Relaxed structures: Sn(100) on CaSnO3(001) (orthorhombic perovskite structure)

The metal film is strained to fit the substrate, and the learned potential PET-MAD placed it. DFT then relaxed the substrate's upper half and the film's two nearest planes, with the rest of the film rigid.

The substrate's slab alone (16 Ca, 48 O and 16 Sn atoms), relaxed in r2SCAN+rVV10:
80
Lattice="5.6703 0 0 0 15.7398 0 0 0 32.2203" pbc="T T F"
O 4.706 0.076 5.5
O 4.706 3.852 5.5
O 4.706 7.945 5.5
O 4.706 11.722 5.5
O 2.537 5.899 5.723
O 2.537 13.768 5.723
Ca 0.145 5.899 5.983
Ca 0.145 13.769 5.983
Ca 0.12 1.964 6.239
Ca 0.12 9.834 6.239
Sn 3.008 4.014 6.45
Sn 3.008 11.884 6.45
O 2.511 1.964 6.548
Sn 3.007 7.784 6.45
O 2.511 9.834 6.548
Sn 3.007 15.654 6.45
O 1.186 4.285 7.424
O 1.185 7.514 7.425
O 1.186 12.154 7.424
O 1.185 15.384 7.425
O 3.879 4.288 8.237
O 3.878 7.513 8.238
O 3.879 12.158 8.237
O 3.878 15.382 8.238
O 5.418 1.965 8.521
O 5.418 9.835 8.521
Sn 0.018 0.006 9.113
Sn 0.017 3.926 9.112
Sn 0.018 7.875 9.113
Sn 0.017 11.796 9.112
Ca 3.108 1.966 9.19
Ca 2.519 5.899 9.153
Ca 3.108 9.836 9.19
Ca 2.519 13.769 9.153
O 0.235 5.901 9.661
O 0.235 13.771 9.661
O 1.697 0.428 10.229
O 1.697 3.507 10.229
O 1.697 8.297 10.229
O 1.697 11.377 10.229
O 4.532 0.443 10.811
O 4.532 3.491 10.813
O 4.533 8.311 10.813
O 4.532 11.36 10.811
O 3.076 5.902 11.379
O 3.076 13.771 11.376
Ca 0.292 1.966 11.824
Ca 0.297 9.838 11.815
Sn 2.86 0.008 11.931
Sn 2.86 3.925 11.932
Ca 5.363 5.904 11.895
Sn 2.861 7.879 11.932
Sn 2.86 11.796 11.932
Ca 5.363 13.77 11.896
O 2.586 1.967 12.526
O 2.588 9.837 12.524
O 1.051 4.288 12.806
O 1.05 7.52 12.808
O 1.047 12.15 12.805
O 1.048 15.388 12.803
O 4.035 4.293 13.613
O 4.033 7.514 13.616
O 4.032 12.16 13.61
O 4.032 15.384 13.61
O 5.339 1.965 14.541
Sn 0.177 4.013 14.595
Sn 0.175 7.796 14.598
O 5.334 9.84 14.562
Sn 0.178 11.882 14.596
Sn 0.181 15.662 14.593
Ca 2.961 1.96 14.814
Ca 2.961 9.841 14.815
Ca 2.968 5.901 15.043
Ca 2.995 13.773 15.055
O 5.4 5.903 15.32
O 5.376 13.773 15.314
O 1.885 0.077 15.536
O 1.878 3.851 15.538
O 1.878 7.956 15.539
O 1.886 11.731 15.539

The strained film alone (40 Sn atoms), relaxed in r2SCAN+rVV10:
40
Lattice="5.6703 0 0 0 15.7398 0 0 0 32.2203" pbc="T T F"
Sn 4.728 4.642 17.746
Sn 4.731 10.936 17.74
Sn 4.738 1.486 17.755
Sn 1.9 2.521 17.843
Sn 4.733 7.784 17.759
Sn 4.743 14.08 17.771
Sn 1.891 5.662 17.89
Sn 1.898 8.802 17.857
Sn 1.895 11.937 17.859
Sn 1.903 15.123 17.864
Sn 4.735 1.071 20.689
Sn 4.732 4.22 20.68
Sn 4.734 7.368 20.689
Sn 4.733 10.518 20.674
Sn 4.736 13.661 20.697
Sn 1.9 15.709 20.748
Sn 1.897 3.116 20.752
Sn 1.899 6.274 20.765
Sn 1.899 9.415 20.751
Sn 1.901 12.561 20.755
Sn 4.734 1.672 23.696
Sn 1.899 2.459 23.696
Sn 4.734 4.82 23.696
Sn 1.899 5.607 23.696
Sn 4.734 7.968 23.696
Sn 1.899 8.755 23.696
Sn 4.734 11.116 23.696
Sn 1.899 11.903 23.696
Sn 4.734 14.264 23.696
Sn 1.899 15.051 23.696
Sn 1.899 0.098 26.63
Sn 4.735 0.885 26.63
Sn 1.899 3.246 26.63
Sn 4.735 4.033 26.63
Sn 1.899 6.394 26.63
Sn 4.735 7.181 26.63
Sn 1.899 9.542 26.63
Sn 4.735 10.329 26.63
Sn 1.899 12.69 26.63
Sn 4.735 13.477 26.63

The substrate's slab alone (16 Ca, 48 O and 16 Sn atoms), relaxed in r2SCAN+rVV10:
80
Lattice="5.6703 0 0 0 15.7398 0 0 0 32.2203" pbc="T T F"
O 4.706 0.076 5.5
O 4.706 3.852 5.5
O 4.706 7.945 5.5
O 4.706 11.722 5.5
O 2.537 5.899 5.723
O 2.537 13.768 5.723
Ca 0.145 5.899 5.983
Ca 0.145 13.769 5.983
Ca 0.12 1.964 6.239
Ca 0.12 9.834 6.239
Sn 3.008 4.014 6.45
Sn 3.008 11.884 6.45
O 2.511 1.964 6.548
Sn 3.007 7.784 6.45
O 2.511 9.834 6.548
Sn 3.007 15.654 6.45
O 1.186 4.285 7.424
O 1.185 7.514 7.425
O 1.186 12.154 7.424
O 1.185 15.384 7.425
O 3.879 4.288 8.237
O 3.878 7.513 8.238
O 3.879 12.158 8.237
O 3.878 15.382 8.238
O 5.418 1.965 8.521
O 5.418 9.835 8.521
Sn 0.018 0.006 9.113
Sn 0.017 3.926 9.112
Sn 0.018 7.875 9.113
Sn 0.017 11.796 9.112
Ca 3.108 1.966 9.19
Ca 2.519 5.899 9.153
Ca 3.108 9.836 9.19
Ca 2.519 13.769 9.153
O 0.235 5.901 9.661
O 0.235 13.771 9.661
O 1.697 0.428 10.229
O 1.697 3.507 10.229
O 1.697 8.297 10.229
O 1.697 11.377 10.229
O 4.533 0.441 10.815
O 4.533 3.491 10.815
O 4.533 8.311 10.815
O 4.533 11.361 10.815
O 3.076 5.901 11.375
O 3.076 13.771 11.375
Ca 0.279 1.966 11.85
Ca 0.279 9.836 11.85
Sn 2.857 0.008 11.928
Sn 2.857 3.925 11.928
Ca 5.359 5.901 11.89
Sn 2.857 7.877 11.928
Sn 2.857 11.795 11.928
Ca 5.359 13.771 11.89
O 2.583 1.966 12.524
O 2.583 9.836 12.524
O 1.049 4.291 12.804
O 1.049 7.511 12.804
O 1.049 12.161 12.804
O 1.049 15.381 12.804
O 4.028 4.288 13.614
O 4.027 7.514 13.614
O 4.028 12.158 13.614
O 4.027 15.384 13.614
O 5.349 1.966 14.498
O 5.349 9.836 14.498
Sn 0.178 4.016 14.592
Sn 0.178 7.786 14.591
Sn 0.178 11.886 14.592
Sn 0.178 15.656 14.591
Ca 2.961 1.966 14.803
Ca 2.961 9.836 14.803
Ca 2.986 5.901 15.055
Ca 2.986 13.771 15.055
O 5.378 5.901 15.319
O 5.378 13.771 15.319
O 1.878 0.078 15.54
O 1.878 3.855 15.54
O 1.878 7.947 15.54
O 1.878 11.725 15.54

The strained film alone (40 Sn atoms), relaxed in r2SCAN+rVV10:
40
Lattice="5.6703 0 0 0 15.7398 0 0 0 32.2203" pbc="T T F"
Sn 4.534 1.766 17.777
Sn 1.698 2.924 17.768
Sn 4.534 4.914 17.777
Sn 1.698 6.072 17.768
Sn 4.533 8.062 17.777
Sn 1.698 9.22 17.768
Sn 4.534 11.21 17.777
Sn 1.698 12.368 17.768
Sn 4.534 14.358 17.777
Sn 1.698 15.516 17.768
Sn 1.7 0.187 20.675
Sn 4.535 1.319 20.679
Sn 1.7 3.334 20.675
Sn 4.535 4.467 20.679
Sn 1.7 6.482 20.675
Sn 4.535 7.615 20.679
Sn 1.7 9.63 20.675
Sn 4.535 10.763 20.679
Sn 1.7 12.778 20.675
Sn 4.535 13.911 20.679
Sn 4.535 1.931 23.655
Sn 1.7 2.718 23.655
Sn 4.535 5.079 23.655
Sn 1.7 5.866 23.655
Sn 4.535 8.227 23.655
Sn 1.7 9.014 23.655
Sn 4.535 11.375 23.655
Sn 1.7 12.162 23.655
Sn 4.535 14.523 23.655
Sn 1.7 15.31 23.655
Sn 1.7 0.357 26.589
Sn 4.535 1.144 26.589
Sn 1.7 3.505 26.589
Sn 4.535 4.292 26.589
Sn 1.7 6.653 26.589
Sn 4.535 7.44 26.589
Sn 1.7 9.801 26.589
Sn 4.535 10.588 26.589
Sn 1.7 12.949 26.589
Sn 4.535 13.736 26.589
